Relaxed structures from a DFT study of a free-standing (011) film of 3 cation layers cut from antipolar orthorhombic (Pbca) Hf0.5Zr0.5O2; indexed on a 10.0 × 5.2 × 5.1 Å cell, Hf and Zr in alternate planes, bare

They can include metastable forms, forms that only their symmetry keeps from distorting, and reference structures, such as a clean host or a free molecule. Many lattices were held, and may come from another functional. Learned potentials proposed many of the starting structures, and made any amorphous part.

A film (6 Hf, 24 O and 6 Zr atoms), relaxed in r2SCAN+rVV10:
36
Lattice="7.2856 0 0 0 10.0227 0 0 0 19.5" pbc="T T F"
O 1.343 7.225 6.99
O 5.011 0.637 7.329
O 1.499 4.975 7.846
O 5.037 5.611 7.821
Zr 3.021 6.354 7.824
Zr 3.177 0.999 7.953
O 3.449 2.974 8.141
Hf 7.135 6.559 8.091
O 0.946 2.055 8.239
O 1.493 9.711 8.178
Hf 6.816 0.51 8.311
O 6.165 8.355 8.368
O 3.395 7.976 8.875
Hf 1.604 3.582 9.294
Zr 4.896 3.919 9.391
O 6.908 4.793 9.369
O 5.861 2.017 9.613
O 3.147 5.318 9.693
O 3.492 0.29 9.791
O 0.74 7.069 9.911
Hf 1.766 8.934 10.098
Zr 5.043 8.572 10.216
O 7.072 9.808 10.175
O 3.207 2.947 10.587
O 0.5 3.318 11.139
Zr 7.136 5.517 11.245
O 5.129 4.663 11.317
O 5.624 7.023 11.32
O 3.156 7.94 11.317
Zr 6.787 1.55 11.463
Hf 3.488 5.991 11.509
Hf 3.607 1.31 11.608
O 1.704 0.528 11.708
O 5.113 9.949 11.665
O 1.666 5.619 12.183
O 5.274 2.192 12.51

A film (6 Hf, 24 O and 6 Zr atoms), relaxed in r2SCAN+rVV10:
36
Lattice="7.2856 0 0 0 10.0227 0 0 0 19.4" pbc="T T F"
O 3.617 7.208 7.021
O 0.919 1.449 7.271
O 4.614 0.553 7.609
O 5.449 5.399 7.739
O 6.311 8.497 7.739
O 1.105 5.787 7.786
O 3.559 3.392 7.863
Zr 2.991 5.682 8.045
Hf 6.669 0.487 8.054
Zr 2.678 1.471 8.225
Zr 4.15 8.583 8.311
O 2.156 9.388 8.359
Hf 6.779 6.685 8.618
Zr 5.296 3.816 8.892
O 6.233 2.096 9.377
O 2.823 7.174 9.531
O 5.176 7.388 9.767
O 0.04 9.913 9.834
O 1.901 2.35 9.87
O 6.707 4.939 9.925
O 3.693 0.177 10.019
O 3.851 4.685 10.116
Hf 1.732 8.852 10.31
O 0.449 7.26 10.497
Zr 0.006 1.466 11.197
Hf 2.502 3.576 11.333
Hf 3.982 6.619 11.272
Zr 0.072 5.59 11.647
O 1.59 0.327 11.808
Hf 3.82 0.399 11.93
O 0.527 3.444 11.905
O 2.228 5.552 11.95
O 3.288 8.38 11.926
O 5.771 0.706 12.162
O 3.503 2.339 12.379
O 5.585 6.07 12.353

A film (6 Hf, 24 O and 6 Zr atoms), relaxed in r2SCAN+rVV10:
36
Lattice="7.2856 0 0 0 10.0227 0 0 0 19.6" pbc="T T F"
O 3.225 3.785 7.023
O 5.163 6.42 7.556
O 5.657 9.706 7.585
Zr 1.686 2.82 7.816
O 6.95 3.011 7.789
O 1.312 5.097 8.01
O 1.155 0.753 8.095
Zr 3.374 5.457 8.121
O 2.978 7.698 8.366
Hf 6.671 5.257 8.481
Hf 6.447 1.14 8.576
Zr 4.949 8.245 8.774
O 4.942 4.329 8.959
O 3.716 0.082 9.339
Hf 1.898 9.231 9.438
O 6.585 7.002 9.55
O 2.027 2.801 9.703
O 7.013 9.751 9.978
O 5.477 2.01 10.226
O 3.149 5.196 10.296
O 7.083 4.575 10.483
O 1.629 7.574 10.694
O 4.362 8.019 10.752
Zr 4.994 4.006 10.9
Hf 3.83 1.024 11.167
O 1.989 0.161 11.288
Hf 1.493 3.691 11.421
Zr 7.168 6.773 11.544
Hf 3.237 6.667 11.575
Zr 7.094 0.32 11.916
O 3.471 2.95 11.874
O 5.136 5.726 12.038
O 0.432 2.294 12.258
O 5.161 0.407 12.417
O 1.481 5.591 12.37
O 7.152 8.423 12.577
